Relaxed crystal structures

RbMgAuS2 (Cmme), relaxed in HSEsol:
{"group": "Cmme", "cell": {"a": 6.324, "b": 13.774, "c": 5.781}, "sites": [["Rb", "4g", 0, 0.25, 0.2736], ["Mg", "4a", 0.25, 0, 0], ["Au", "4d", 0, 0, 0.5], ["S", "8m", 0, 0.1099, 0.801]]}

MgBe2N2 (P-3m1), relaxed in HSEsol:
{"group": "P-3m1", "cell": {"a": 2.919, "c": 5.027}, "sites": [["Mg", "1a", 0, 0, 0], ["Be", "2d", "1/3", "2/3", 0.6282], ["N", "2d", "1/3", "2/3", 0.2771]]}

SrMg2N2 (P-3m1), relaxed in HSEsol:
{"group": "P-3m1", "cell": {"a": 3.584, "c": 6.277}, "sites": [["Sr", "1a", 0, 0, 0], ["Mg", "2d", "1/3", "2/3", 0.6312], ["N", "2d", "1/3", "2/3", 0.279]]}

Mg2C3 (Pnnm), relaxed in HSEsol:
{"group": "Pnnm", "cell": {"a": 6.366, "b": 5.245, "c": 3.7}, "sites": [["Mg", "4g", 0.791, 0.3923, 0], ["C", "2a", 0, 0, 0], ["C", "4g", 0.1172, 0.2068, 0]]}

MgZnBe4N4 (P-3m1), relaxed in HSEsol:
{"group": "P-3m1", "cell": {"a": 2.919, "c": 10.104}, "sites": [["Mg", "1a", 0, 0, 0], ["Zn", "1b", 0, 0, 0.5], ["Be", "2d", "1/3", "2/3", 0.315], ["Be", "2d", "1/3", "2/3", 0.8153], ["N", "2d", "1/3", "2/3", 0.1382], ["N", "2d", "1/3", "2/3", 0.6412]]}

MgBeSiC2 (P3m1), relaxed in HSEsol:
{"group": "P3m1", "cell": {"a": 3.115, "c": 5.545}, "sites": [["Mg", "1a", 0, 0, 0], ["Be", "1b", "1/3", "2/3", 0.6959], ["Si", "1c", "2/3", "1/3", 0.4164], ["C", "1b", "1/3", "2/3", 0.3054], ["C", "1c", "2/3", "1/3", 0.7499]]}

MgBeSiC2 (P2/m), relaxed in HSEsol:
{"group": "P2/m", "cell": {"a": 5.413, "b": 3.108, "c": 5.524, "beta": 90.46}, "sites": [["Mg", "1a", 0, 0, 0], ["Mg", "1e", 0.5, 0.5, 0], ["Si", "2m", 0.324, 0, 0.6308], ["Be", "2n", 0.8356, 0.5, 0.6505], ["C", "2m", 0.3384, 0, 0.2857], ["C", "2n", 0.8356, 0.5, 0.2704]]}

MgZnBe4N4 (R-3m), relaxed in PBE:
{"group": "R-3m", "cell": {"a": 2.973, "c": 32.775}, "sites": [["Mg", "3a", 0, 0, 0], ["Zn", "3b", 0, 0, 0.5], ["Be", "6c", 0, 0, 0.3908], ["Be", "6c", 0, 0, 0.2334], ["N", "6c", 0, 0, 0.2899], ["N", "6c", 0, 0, 0.4441]]}

MgZnBe4N4 (R3m), relaxed in HSEsol:
{"group": "R3m", "cell": {"a": 2.928, "c": 31.277}, "sites": [["Mg", "3a", 0, 0, 0], ["Zn", "3a", 0, 0, 0.1614], ["Be", "3a", 0, 0, 0.7274], ["Be", "3a", 0, 0, 0.4365], ["Be", "3a", 0, 0, 0.564], ["Be", "3a", 0, 0, 0.2748], ["N", "3a", 0, 0, 0.3814], ["N", "3a", 0, 0, 0.786], ["N", "3a", 0, 0, 0.2207], ["N", "3a", 0, 0, 0.6251]]}

Mg3AsN (Pm-3m), relaxed in HSEsol:
{"group": "Pm-3m", "cell": {"a": 4.18}, "sites": [["As", "1a", 0, 0, 0], ["N", "1b", 0.5, 0.5, 0.5], ["Mg", "3c", 0, 0.5, 0.5]]}

MgBe5N4 (R3m), relaxed in HSEsol:
{"group": "R3m", "cell": {"a": 2.882, "c": 29.524}, "sites": [["Mg", "3a", 0, 0, 0], ["Be", "3a", 0, 0, 0.1612], ["Be", "3a", 0, 0, 0.7315], ["Be", "3a", 0, 0, 0.4434], ["Be", "3a", 0, 0, 0.5577], ["Be", "3a", 0, 0, 0.2712], ["N", "3a", 0, 0, 0.3855], ["N", "3a", 0, 0, 0.7956], ["N", "3a", 0, 0, 0.2141], ["N", "3a", 0, 0, 0.6233]]}

MgZnBe4N4 (P2/m), relaxed in HSEsol:
{"group": "P2/m", "cell": {"a": 5.048, "b": 2.921, "c": 5.057, "beta": 90.12}, "sites": [["Mg", "1a", 0, 0, 0], ["Zn", "1e", 0.5, 0.5, 0], ["Be", "2m", 0.3348, 0, 0.6315], ["Be", "2n", 0.8322, 0.5, 0.629], ["N", "2m", 0.3314, 0, 0.2815], ["N", "2n", 0.8343, 0.5, 0.2779]]}

MgZnBe4N4 (R3m), relaxed in HSEsol:
{"group": "R3m", "cell": {"a": 2.944, "c": 32.433}, "sites": [["Zn", "3a", 0, 0, 0], ["Mg", "3a", 0, 0, 0.4992], ["Be", "3a", 0, 0, 0.7326], ["Be", "3a", 0, 0, 0.1101], ["Be", "3a", 0, 0, 0.2341], ["Be", "3a", 0, 0, 0.6112], ["N", "3a", 0, 0, 0.0589], ["N", "3a", 0, 0, 0.7956], ["N", "3a", 0, 0, 0.5599], ["N", "3a", 0, 0, 0.2956]]}
